Relaxed point defects in LiYS2 (R-3m)

Each is one defect in a periodic cell, named by the atoms that it adds and removes. Nearby atoms may have rearranged, and its site needn't be the most stable one. Unless it was free, the lattice is the bulk crystal's, which may come from another functional.

P in place of one S atom (Li12PS23Y12, charge +1), loosely relaxed in r2SCAN+rVV10:
48
Lattice="-7.7889 2.2485 -6.1306 -1.9472 -7.8696 -6.1306 -9.7361 1.1242 6.1306" pbc="T T T"
Li -9.729 -5.599 -12.228
Y -9.814 -3.381 -9.031
S -5.805 -5.613 -7.608
S -11.723 -2.158 -7.599
S -7.781 -2.203 -7.603
P -9.928 -5.714 -7.225
Li -15.632 -4.519 -6.165
Li -11.89 -4.185 -6.181
Li -3.898 -4.472 -6.073
Li -5.831 -1.116 -6.076
Li -7.797 -4.466 -6.018
Li -9.707 -1.071 -6.041
S -7.674 -6.742 -4.615
S -13.686 -3.35 -4.607
S -5.84 -3.35 -4.599
S -9.692 -3.253 -4.62
S -11.688 0.018 -4.614
S -3.863 -6.748 -4.545
S -7.783 0.053 -4.544
S -17.628 -3.413 -4.429
Y -9.643 -5.552 -3.171
Y -11.686 -2.239 -3.085
Y -3.876 -2.228 -3.091
Y -13.646 1.137 -3.086
Y -5.827 -5.601 -3.041
Y -13.72 -5.535 -3.046
Y -15.599 -2.244 -3.035
Y -7.789 -2.223 -3.042
Y -9.785 1.106 -3.014
Y -5.9 1.093 -2.898
S -11.662 -4.554 -1.63
S -1.869 -1.068 -1.63
S -15.63 2.319 -1.631
S -7.802 -4.491 -1.519
S -9.782 -1.177 -1.499
S -5.8 -1.181 -1.473
S -13.637 -1.115 -1.514
S -11.768 2.257 -1.506
Li -11.767 -0.03 -0.205
Li -7.652 -0.326 -0.053
Li -9.799 -3.388 -0.044
Li -5.841 -3.349 0.001
Li -3.858 0.033 0.09
S -9.121 1.494 0.704
S -7.812 -2.287 1.522
S -11.666 -2.291 1.556
S -13.675 1.179 1.559
Y -9.716 -1.23 3.088

P in place of one S atom (Li12PS23Y12, charge +3), loosely relaxed in r2SCAN+rVV10:
48
Lattice="-7.7889 2.2485 -6.1306 -1.9472 -7.8696 -6.1306 -9.7361 1.1242 6.1306" pbc="T T T"
Y -9.738 -3.192 -9.371
S -5.881 -5.652 -7.651
S -7.853 -2.252 -7.659
S -11.637 -2.232 -7.707
Li -15.529 -4.444 -6.168
Li -9.727 -1.126 -6.18
Li -13.643 -1.147 -6.135
Li -7.761 -4.176 -5.987
Li -11.73 -4.109 -6.015
S -7.994 -6.652 -4.731
S -11.763 0.038 -4.673
S -3.899 -6.72 -4.587
S -17.568 -3.384 -4.561
S -13.649 -3.343 -4.619
S -9.76 -3.258 -4.568
S -5.825 -3.326 -4.642
S -7.791 0.119 -4.589
Y -9.886 1.087 -3.205
Y -5.71 1.057 -3.196
Y -5.816 -5.534 -3.063
Y -11.73 -2.2 -3.059
Y -7.78 -2.168 -3.136
Y -3.849 -2.212 -3.108
Y -13.608 -5.54 -3.049
Y -15.603 -2.269 -3.03
Y -13.682 1.124 -3.048
Y -9.732 -5.473 -2.929
S -9.772 -1.071 -1.571
S -5.783 -1.112 -1.59
S -1.901 -1.063 -1.573
S -11.683 2.301 -1.596
S -11.719 -4.42 -1.48
S -7.749 -4.399 -1.506
S -13.668 -1.084 -1.517
S -15.565 2.315 -1.521
Li -7.779 -0.862 -0.259
Li -3.84 -0.032 -0.162
Li -11.729 -0.02 -0.149
Li -11.685 -6.712 0.004
Li -13.698 -3.313 -0.049
Li -9.754 -3.344 -0.013
Li -15.529 0.006 -0.035
P -7.791 1.484 0.096
S -9.524 1.183 1.396
S -11.629 -2.155 1.46
S -13.538 1.158 1.465
S -7.804 -2.297 1.562
Y -9.695 -1.11 3.109

P in place of one S atom (Li12PS23Y12, atomic moments summing to 0.6 μB), loosely relaxed in r2SCAN+rVV10:
48
Lattice="-7.7889 2.2485 -6.1306 -1.9472 -7.8696 -6.1306 -9.7361 1.1242 6.1306" pbc="T T T"
Li -9.735 -5.615 -12.255
Y -9.739 -3.315 -9.163
P -9.729 -5.615 -7.585
S -5.79 -5.623 -7.642
S -11.709 -2.219 -7.645
S -7.763 -2.204 -7.642
Li -7.74 -4.46 -6.187
Li -11.747 -4.448 -6.19
Li -15.601 -4.496 -6.135
Li -9.729 -1.09 -6.13
S -3.871 -6.753 -4.579
S -7.783 -6.746 -4.639
S -17.553 -3.387 -4.563
S -13.649 -3.367 -4.623
S -9.735 -3.364 -4.639
S -5.837 -3.367 -4.618
S -11.69 -0.003 -4.626
S -7.786 0.026 -4.58
Y -13.619 -5.617 -3.09
Y -9.731 -5.616 -3.099
Y -5.842 -5.614 -3.075
Y -11.69 -2.254 -3.087
Y -7.786 -2.252 -3.076
Y -15.577 -2.247 -3.055
Y -3.89 -2.246 -3.078
Y -13.638 1.121 -3.087
Y -9.777 1.101 -3.039
Y -5.796 1.096 -3.034
S -11.674 -4.503 -1.541
S -7.801 -4.503 -1.536
S -9.75 -1.165 -1.527
S -5.831 -1.16 -1.516
S -13.622 -1.12 -1.531
S -1.933 -1.115 -1.541
S -15.577 2.26 -1.543
S -11.727 2.257 -1.528
Li -7.779 -0.087 -0.062
Li -13.613 -3.383 -0.002
Li -9.748 -3.393 -0.005
Li -5.847 -3.374 -0.016
Li -15.578 0.024 -0.003
Li -11.684 -0.001 -0.029
Li -3.877 0.006 0.002
S -7.794 -2.266 1.507
S -11.682 -2.239 1.511
S -13.623 1.121 1.511
S -9.724 1.132 1.474
Y -9.728 -1.117 3.041

P in place of one S atom (Li12PS23Y12, charge +2, atomic moments summing to 0.5 μB), loosely relaxed in r2SCAN+rVV10:
48
Lattice="-7.7889 2.2485 -6.1306 -1.9472 -7.8696 -6.1306 -9.7361 1.1242 6.1306" pbc="T T T"
Y -9.797 -3.313 -9.113
S -5.855 -5.61 -7.591
S -11.717 -2.168 -7.614
S -7.798 -2.239 -7.59
P -9.97 -5.739 -7.092
Li -15.618 -4.51 -6.164
Li -19.456 -4.472 -6.104
Li -3.899 -4.445 -6.081
Li -11.916 -4.143 -6.149
Li -9.723 -1.087 -6.06
Li -5.81 -1.13 -6.08
Li -7.621 -4.366 -5.937
S -7.693 -6.721 -4.639
S -13.692 -3.358 -4.601
S -9.684 -3.275 -4.636
S -5.813 -3.339 -4.587
S -11.693 0.009 -4.63
S -3.856 -6.755 -4.532
S -17.629 -3.417 -4.454
S -7.791 0.057 -4.536
Y -9.634 -5.546 -3.143
Y -11.692 -2.258 -3.089
Y -3.862 -2.215 -3.071
Y -13.658 1.145 -3.093
Y -9.846 1.072 -3.073
Y -5.834 -5.606 -3.04
Y -13.736 -5.527 -3.001
Y -15.615 -2.253 -3.045
Y -7.786 -2.228 -3.04
Y -5.84 1.065 -2.983
S -11.663 -4.547 -1.619
S -1.868 -1.064 -1.603
S -15.624 2.316 -1.621
S -7.802 -4.49 -1.513
S -9.783 -1.164 -1.516
S -5.803 -1.171 -1.483
S -13.645 -1.117 -1.538
S -11.751 2.249 -1.519
Li -11.817 -0.062 -0.222
Li -9.785 -3.381 -0.035
Li -5.863 -3.366 -0.024
Li -7.64 -0.367 -0.036
Li -3.874 0.02 0.072
S -9.164 1.471 0.706
S -11.658 -2.254 1.541
S -7.82 -2.285 1.528
S -13.638 1.173 1.542
Y -9.719 -1.238 3.127
